Relaxed structures from a DFT study of interstitial F at the Σ5 (210)[001] symmetric tilt grain boundary in CsCl-type NiAl

They can include metastable forms and reference structures, such as a clean host or a free molecule. Learned potentials proposed many of the starting structures, and made any amorphous part.

A slab (Al88FNi88), relaxed in r2SCAN with the first 24 atoms held:
177
Lattice="5.7275 6.4036 0 -5.7275 6.4036 0 0 0 40.62" pbc="T T F"
Ni -2.148 4.039 18.481
Ni 0.717 4.04 18.481
Ni 3.581 4.039 18.481
Ni 0.717 10.443 18.481
Al -0.716 2.218 19.343
Al -3.579 8.622 19.343
Al -0.715 8.622 19.343
Al 2.149 8.622 19.343
Ni -5.011 6.712 19.749
Ni -2.147 6.712 19.749
Ni 0.717 6.712 19.749
Ni 3.58 6.712 19.749
Al -2.148 4.391 20.841
Al 0.717 4.391 20.841
Al 3.581 4.391 20.841
Al 0.717 10.795 20.841
Ni -3.579 6.17 21.699
Ni -0.716 6.17 21.699
Ni 2.149 6.17 21.699
Ni 5.013 6.17 21.699
Al 0.717 1.718 21.979
Al -2.147 8.121 21.979
Al 0.717 8.121 21.979
Al 3.58 8.121 21.979
F 0.712 2.431 5.216
Al -0.633 1.946 6.451
Al -3.671 8.35 6.45
Al -0.738 8.361 6.493
Al 2.161 8.361 6.493
Ni -2.204 6.63 7.193
Ni 0.711 6.63 7.202
Ni 3.627 6.63 7.193
Ni -5.016 6.569 7.323
Al -3.573 4.683 7.61
Al -0.705 4.731 7.643
Al 2.129 4.732 7.643
Al -0.732 11.087 7.61
Ni -2.088 2.821 8.227
Ni -2.217 9.225 8.227
Ni 0.711 9.2 8.28
Ni 0.712 2.783 8.356
Al -0.73 7.259 9.028
Al 2.154 7.26 9.028
Al -0.728 0.848 9.066
Al -3.575 7.251 9.066
Ni -2.151 5.304 9.625
Ni 0.713 5.311 9.647
Ni 3.577 5.304 9.626
Ni 0.713 11.671 9.639
Al -0.732 9.784 10.228
Al 2.158 9.784 10.228
Al -0.726 3.402 10.261
Al 2.153 3.402 10.261
Ni 0.713 1.503 10.935
Ni 0.713 7.886 10.931
Ni -2.144 7.886 10.954
Ni 3.57 7.887 10.954
Al -3.583 5.955 11.558
Al -0.721 5.956 11.559
Al 2.148 5.957 11.559
Al 5.011 5.955 11.558
Ni 0.714 10.439 12.146
Ni -2.155 4.032 12.171
Ni 0.714 4.04 12.191
Ni 3.584 4.032 12.171
Al -0.719 2.111 12.847
Al -3.579 8.515 12.847
Al -0.712 8.513 12.846
Al 2.14 8.513 12.846
Ni -5.012 6.586 13.488
Ni -2.151 6.576 13.499
Ni 0.715 6.574 13.496
Ni 3.581 6.576 13.499
Al -3.587 4.66 14.105
Al -0.723 4.66 14.111
Al 2.153 4.66 14.111
Al -0.71 11.064 14.105
Ni -2.153 2.73 14.76
Ni 0.716 2.734 14.761
Ni -2.143 9.133 14.76
Ni 0.716 9.133 14.761
Al -0.715 0.83 15.413
Al -3.581 7.233 15.413
Al -0.715 7.232 15.417
Al 2.147 7.233 15.417
Ni -2.152 5.32 16.038
Ni 0.716 5.317 16.036
Ni 3.584 5.32 16.038
Ni 0.716 11.721 16.043
Al -0.718 3.389 16.643
Al 2.15 3.389 16.643
Al -0.714 9.791 16.643
Al 2.147 9.791 16.643
Ni 0.716 1.503 17.351
Ni -2.147 7.905 17.354
Ni 0.716 7.904 17.359
Ni 3.58 7.906 17.354
Al -3.579 5.963 17.974
Al -0.715 5.962 17.973
Al 2.148 5.962 17.973
Al 5.012 5.963 17.975
Ni -0.715 3.61 22.73
Ni 2.149 3.61 22.73
Ni -0.715 10.013 22.73
Ni 2.149 10.013 22.73
Al -2.147 5.536 23.485
Al 0.717 5.536 23.485
Al 3.581 5.536 23.485
Al 0.717 11.94 23.484
Ni -0.716 1.117 24.012
Ni -3.58 7.52 24.012
Ni -0.716 7.52 24.012
Ni 2.148 7.52 24.012
Al -2.148 2.992 24.674
Al 0.716 2.993 24.674
Al -2.147 9.396 24.674
Al 0.716 9.396 24.674
Ni -3.58 4.891 25.366
Ni -0.716 4.891 25.366
Ni 2.148 4.891 25.366
Ni -0.716 11.295 25.366
Al -5.012 6.835 25.958
Al -2.149 6.835 25.958
Al 0.715 6.835 25.959
Al 3.579 6.835 25.958
Ni -0.716 2.338 26.588
Ni -3.58 8.741 26.588
Ni -0.716 8.741 26.588
Ni 2.147 8.741 26.588
Al -2.149 4.261 27.271
Al 0.715 4.261 27.271
Al 3.579 4.261 27.271
Al 0.715 10.664 27.271
Ni -3.581 6.199 27.89
Ni -0.717 6.199 27.89
Ni 2.147 6.199 27.89
Ni 5.01 6.199 27.89
Al 0.715 1.715 28.524
Al -2.149 8.118 28.524
Al 0.715 8.118 28.524
Al 3.578 8.118 28.524
Ni -0.718 3.625 29.194
Ni 2.146 3.625 29.194
Ni -0.718 10.029 29.194
Ni 2.146 10.029 29.194
Al -2.15 5.553 29.808
Al 0.714 5.553 29.808
Al 3.578 5.554 29.808
Al 0.714 11.957 29.808
Ni -0.718 1.068 30.437
Ni -3.582 7.472 30.437
Ni -0.718 7.472 30.438
Ni 2.146 7.472 30.437
Al -2.151 2.995 31.124
Al 0.713 2.995 31.124
Al -2.15 9.398 31.124
Al 0.713 9.399 31.124
Ni -3.583 4.922 31.707
Ni -0.719 4.922 31.707
Ni 2.145 4.922 31.707
Ni -0.719 11.325 31.707
Al -5.014 6.884 32.38
Al -2.151 6.884 32.38
Al 0.713 6.884 32.38
Al 3.577 6.884 32.38
Ni -0.719 2.396 32.998
Ni -3.582 8.8 32.998
Ni -0.719 8.8 32.998
Ni 2.145 8.8 32.998
Al -2.151 4.283 33.72
Al 0.713 4.283 33.72
Al 3.577 4.283 33.72
Al 0.713 10.687 33.72
Ni -3.582 6.196 34.123
Ni -0.719 6.196 34.123
Ni 2.145 6.196 34.123
Ni 5.009 6.196 34.123

A slab (Al88FNi88), relaxed in r2SCAN with the first 24 atoms held:
177
Lattice="5.7275 6.4036 0 -5.7275 6.4036 0 0 0 40.62" pbc="T T F"
Ni -2.148 4.039 18.481
Ni 0.717 4.04 18.481
Ni 3.581 4.039 18.481
Ni 0.717 10.443 18.481
Al -0.716 2.218 19.343
Al -3.579 8.622 19.343
Al -0.715 8.622 19.343
Al 2.149 8.622 19.343
Ni -5.011 6.712 19.749
Ni -2.147 6.712 19.749
Ni 0.717 6.712 19.749
Ni 3.58 6.712 19.749
Al -2.148 4.391 20.841
Al 0.717 4.391 20.841
Al 3.581 4.391 20.841
Al 0.717 10.795 20.841
Ni -3.579 6.17 21.699
Ni -0.716 6.17 21.699
Ni 2.149 6.17 21.699
Ni 5.013 6.17 21.699
Al 0.717 1.718 21.979
Al -2.147 8.121 21.979
Al 0.717 8.121 21.979
Al 3.58 8.121 21.979
F 2.142 3.587 5.639
Al -3.585 8.398 6.467
Al 2.143 8.354 6.51
Al -0.773 1.946 6.552
Al -0.669 8.351 6.553
Ni -5.011 6.646 7.208
Ni -2.158 6.646 7.207
Ni 0.748 6.578 7.232
Ni 3.538 6.577 7.232
Al 2.143 4.603 7.36
Al -3.585 4.718 7.604
Al -0.728 4.693 7.624
Al -0.713 11.097 7.624
Ni -2.179 2.814 8.32
Ni 0.737 9.217 8.32
Ni 0.703 2.778 8.351
Ni -2.145 9.182 8.35
Al -3.584 7.247 9.046
Al -0.694 7.231 9.055
Al 2.144 7.245 9.063
Al 4.981 7.231 9.055
Ni -2.146 5.299 9.61
Ni 0.744 5.254 9.588
Ni 3.545 5.254 9.588
Ni 0.706 11.701 9.61
Al -0.731 3.388 10.266
Al 2.144 3.369 10.267
Al -0.708 9.791 10.266
Al 2.145 9.8 10.273
Ni 0.693 1.473 10.929
Ni -2.132 7.876 10.929
Ni 0.726 7.879 10.967
Ni 3.563 7.878 10.967
Al -0.705 5.939 11.543
Al 2.146 5.933 11.548
Al 4.996 5.938 11.543
Al -3.582 5.95 11.552
Ni -2.147 4.039 12.186
Ni 0.714 4.022 12.182
Ni 3.578 4.021 12.183
Ni 0.711 10.442 12.186
Al -3.582 8.496 12.839
Al -0.719 2.101 12.851
Al -0.716 8.504 12.85
Al 2.146 8.512 12.861
Ni -5.017 6.569 13.486
Ni -2.145 6.569 13.487
Ni 0.718 6.568 13.49
Ni 3.576 6.568 13.491
Al -3.581 4.658 14.115
Al -0.716 4.655 14.113
Al 2.147 4.651 14.111
Al -0.718 11.058 14.113
Ni -2.146 2.725 14.769
Ni 0.718 2.72 14.761
Ni -2.15 9.123 14.76
Ni 0.713 9.129 14.769
Al -0.715 0.822 15.414
Al -3.58 7.223 15.41
Al -0.717 7.225 15.413
Al 2.148 7.228 15.415
Ni -2.147 5.313 16.045
Ni 0.717 5.316 16.038
Ni 3.579 5.316 16.038
Ni 0.715 11.716 16.044
Al -0.713 3.385 16.645
Al 2.148 3.384 16.643
Al -0.719 9.788 16.645
Al 2.148 9.789 16.646
Ni 0.718 1.498 17.353
Ni -2.149 7.901 17.352
Ni 0.715 7.904 17.353
Ni 3.582 7.904 17.352
Al -3.579 5.961 17.975
Al -0.715 5.961 17.975
Al 2.149 5.962 17.974
Al 5.011 5.961 17.975
Ni -0.715 3.609 22.73
Ni 2.149 3.609 22.73
Ni -0.715 10.013 22.73
Ni 2.149 10.013 22.73
Al -2.147 5.535 23.484
Al 0.717 5.535 23.484
Al 3.581 5.535 23.484
Al 0.717 11.939 23.484
Ni -0.716 1.115 24.012
Ni -3.579 7.519 24.012
Ni -0.716 7.519 24.012
Ni 2.148 7.518 24.012
Al -2.147 2.99 24.673
Al 0.716 2.99 24.673
Al -2.147 9.394 24.673
Al 0.716 9.394 24.673
Ni -3.58 4.889 25.365
Ni -0.716 4.888 25.365
Ni 2.148 4.889 25.365
Ni -0.716 11.292 25.365
Al -5.012 6.832 25.957
Al -2.148 6.832 25.957
Al 0.715 6.832 25.957
Al 3.579 6.832 25.957
Ni -0.716 2.334 26.586
Ni -3.58 8.738 26.586
Ni -0.716 8.738 26.587
Ni 2.147 8.738 26.587
Al -2.149 4.257 27.27
Al 0.715 4.257 27.27
Al 3.579 4.257 27.27
Al 0.715 10.661 27.27
Ni -3.581 6.195 27.888
Ni -0.717 6.195 27.888
Ni 2.146 6.195 27.889
Ni 5.01 6.195 27.888
Al 0.715 1.71 28.522
Al -2.149 8.114 28.522
Al 0.715 8.114 28.522
Al 3.579 8.114 28.522
Ni -0.718 3.62 29.192
Ni 2.146 3.62 29.192
Ni -0.718 10.024 29.192
Ni 2.146 10.024 29.192
Al -2.15 5.548 29.806
Al 0.714 5.548 29.806
Al 3.578 5.548 29.806
Al 0.714 11.952 29.806
Ni -0.718 1.062 30.435
Ni -3.582 7.466 30.435
Ni -0.718 7.466 30.435
Ni 2.146 7.466 30.435
Al -2.15 2.989 31.122
Al 0.713 2.989 31.122
Al -2.15 9.393 31.122
Al 0.713 9.393 31.122
Ni -3.583 4.915 31.704
Ni -0.719 4.916 31.704
Ni 2.145 4.915 31.704
Ni -0.719 11.319 31.704
Al -5.014 6.877 32.378
Al -2.15 6.877 32.378
Al 0.713 6.877 32.378
Al 3.577 6.877 32.378
Ni -0.718 2.39 32.995
Ni -3.582 8.793 32.995
Ni -0.718 8.793 32.995
Ni 2.145 8.793 32.995
Al -2.15 4.276 33.717
Al 0.713 4.276 33.717
Al 3.577 4.276 33.717
Al 0.713 10.68 33.717
Ni -3.582 6.189 34.12
Ni -0.719 6.189 34.12
Ni 2.145 6.189 34.12
Ni 5.009 6.189 34.12
